Relaxed structures from a DFT study of RuCl2 adsorbed on Ru/Si-terminated CsCl-type RuSi(110)

They can include metastable forms and reference structures, such as a clean host or a free molecule. Learned potentials proposed many of the starting structures, and made any amorphous part.

A slab (Cl2Ru33Si32), relaxed in rev-vdW-DF2 with the first 32 atoms held:
67
Lattice="10.1525 0 0 -3.3842 9.5719 0 0 0 22.5" pbc="T T F"
Ru 0.846 1.196 6
Si 3.384 1.196 6
Ru 5.922 1.196 6
Si 8.46 1.196 6
Si 0 3.59 6
Ru 2.538 3.59 6
Si 5.076 3.59 6
Ru 7.614 3.59 6
Ru -0.846 5.982 6
Si 1.692 5.982 6
Ru 4.23 5.982 6
Si 6.768 5.982 6
Si -1.692 8.375 6
Ru 0.846 8.375 6
Si 3.384 8.375 6
Ru 5.922 8.375 6
Si 0 0 8.072
Ru 2.538 0 8.072
Si 5.076 0 8.072
Ru 7.614 0 8.072
Ru -0.846 2.393 8.072
Si 1.692 2.393 8.072
Ru 4.23 2.393 8.072
Si 6.768 2.393 8.072
Si -1.692 4.786 8.072
Ru 0.846 4.786 8.072
Si 3.384 4.786 8.072
Ru 5.922 4.786 8.072
Ru -2.538 7.179 8.072
Si 0 7.179 8.072
Ru 2.538 7.179 8.072
Si 5.076 7.179 8.072
Ru 0.846 1.197 10.082
Ru 5.922 1.197 10.071
Ru 2.529 3.596 10.078
Ru 7.624 3.604 10.087
Ru 4.23 5.982 10.082
Ru 0.836 8.361 10.087
Ru 5.932 8.369 10.078
Si 3.396 1.193 10.168
Si 8.449 1.2 10.168
Si 0.004 3.588 10.217
Si 5.083 3.58 10.168
Ru -0.846 5.983 10.154
Si 1.695 5.979 10.217
Si 6.765 5.986 10.217
Si -1.696 8.377 10.217
Si 3.377 8.385 10.168
Ru 2.567 0.037 12.116
Ru 7.604 0.007 12.11
Ru 4.24 2.386 12.11
Ru 9.277 2.356 12.116
Ru 5.897 4.746 12.116
Ru 2.563 7.219 12.115
Si -0.009 0.029 12.228
Si 1.701 2.364 12.228
Ru 0.956 4.708 12.207
Si 3.414 4.787 12.228
Si 5.046 7.178 12.228
Ru 7.504 7.257 12.207
Si 5.107 0.044 12.317
Si 6.737 2.349 12.317
Si 8.405 4.708 12.283
Si 0.055 7.256 12.284
Ru -0.846 5.982 13.953
Cl 0.943 4.718 14.686
Cl 7.518 7.248 14.686

A slab (Cl2Ru33Si32), relaxed in rev-vdW-DF2 with the first 32 atoms held:
67
Lattice="10.1525 0 0 -3.3842 9.5719 0 0 0 22.5" pbc="T T F"
Ru 0.846 1.196 6
Si 3.384 1.196 6
Ru 5.922 1.196 6
Si 8.46 1.196 6
Si 0 3.59 6
Ru 2.538 3.59 6
Si 5.076 3.59 6
Ru 7.614 3.59 6
Ru -0.846 5.982 6
Si 1.692 5.982 6
Ru 4.23 5.982 6
Si 6.768 5.982 6
Si -1.692 8.375 6
Ru 0.846 8.375 6
Si 3.384 8.375 6
Ru 5.922 8.375 6
Si 0 0 8.072
Ru 2.538 0 8.072
Si 5.076 0 8.072
Ru 7.614 0 8.072
Ru -0.846 2.393 8.072
Si 1.692 2.393 8.072
Ru 4.23 2.393 8.072
Si 6.768 2.393 8.072
Si -1.692 4.786 8.072
Ru 0.846 4.786 8.072
Si 3.384 4.786 8.072
Ru 5.922 4.786 8.072
Ru -2.538 7.179 8.072
Si 0 7.179 8.072
Ru 2.538 7.179 8.072
Si 5.076 7.179 8.072
Ru 0.878 1.176 10.106
Ru 5.929 1.177 10.112
Ru 2.531 3.575 10.085
Ru 7.596 3.591 10.073
Ru -0.823 5.978 10.063
Ru 4.232 5.987 10.076
Ru 0.828 8.393 10.111
Ru 5.887 8.397 10.138
Si 3.377 1.189 10.215
Si 8.426 1.216 10.194
Si 0.006 3.609 10.154
Si 5.057 3.584 10.167
Si 1.707 5.971 10.177
Si 6.755 5.963 10.173
Si -1.691 8.34 10.222
Si 3.38 8.367 10.225
Si -0.04 0.21 12.093
Ru 4.212 2.398 12.126
Ru -0.84 2.481 12.088
Ru 0.855 4.774 12.127
Ru 5.875 4.753 12.12
Ru 2.544 7.143 12.129
Ru 7.629 7.051 12.119
Si 5.027 0.001 12.214
Ru 7.532 0.041 12.238
Si 6.769 2.424 12.246
Si 0.019 7.111 12.22
Ru -0.863 9.476 12.228
Si 1.72 2.414 12.286
Si -1.694 4.8 12.301
Si 3.368 4.779 12.298
Si 5.138 7.135 12.387
Ru 6.253 8.611 13.909
Cl -1.665 8.874 14.634
Cl 4.168 9.297 14.697
